Computed properties of Fr8Pd4SbP3 (Imm2)

This crystal was built from Fr2PdAs (Amm2; itself a constructed crystal) by replacing 25% of the As by Sb in an ordered pattern, then replacing As by P.

Method
We optimised the atoms and lattice with plane-wave r2SCAN in VASP, keeping the symmetry. For comparison we relaxed it with PBEsol (VASP) and the machine-learned potential PET-MAD-S 1.6.

Computing times, on virtual CPUs of a shared Intel Xeon server
Method | k-points | One run
r2SCAN (VASP) | 5×5×5 | 4.4 min on 16 CPUs
PBEsol (VASP) | 5×5×5 | 3 min on 12 CPUs
PET-MAD-S 1.6 | n/a | under 1 s on 1 CPU
One run is the wall time to compute the 16-atom cell from scratch, at fixed geometry with those k-points, plus any analysis of its bands, orbitals and charges, which differs between methods.

The formation energy's elemental references include orthorhombic P. The density of states is a broadened average over interpolated bands, and can be 20% or more from the value at the Fermi level itself.

Structure
The crystal is orthorhombic (Imm2). Its primitive cell in POSCAR format:
Fr8Pd4SbP3
1.0
0 0 -7.5296
-7.134 5.7406 -3.7648
7.134 5.7406 -3.7648
Sb P Pd Fr
1 3 4 8
Direct
0.5006 0 0
0.4603 0.5 0.5
0.0871 0.7345 0.2655
0.0871 0.2655 0.7345
0.3044 0.8456 0.1544
0.3318 0.3595 0.6405
0.3318 0.6405 0.3595
0.3044 0.1544 0.8456
0.8218 0.6634 0.6634
0.8348 0.1689 0.1689
0.1485 0.3366 0.3366
0.1727 0.8311 0.8311
0.4958 0.9283 0.4167
0.4958 0.4167 0.9283
0.8408 0.5833 0.0717
0.8408 0.0717 0.5833

Stability
At 0 K, PET-MAD-S 1.6 finds no imaginary vibration in a supercell of 32 atoms.

Properties
Formation energy (eV/atom): r2SCAN gives −0.398, PBEsol gives −0.285, PET-MAD-S 1.6 gives −0.448
Volume per atom (Å³): r2SCAN gives 38.55, PBEsol gives 36.34, PET-MAD-S 1.6 gives 36.73
Bulk modulus (GPa): PET-MAD-S 1.6 gives 22
Density of states within 0.4 eV of E_F (states/eV per atom): r2SCAN gives 0.50, PBEsol gives 0.53

It has no band gap in r2SCAN, and the states at the Fermi level are mainly Pd d and P p.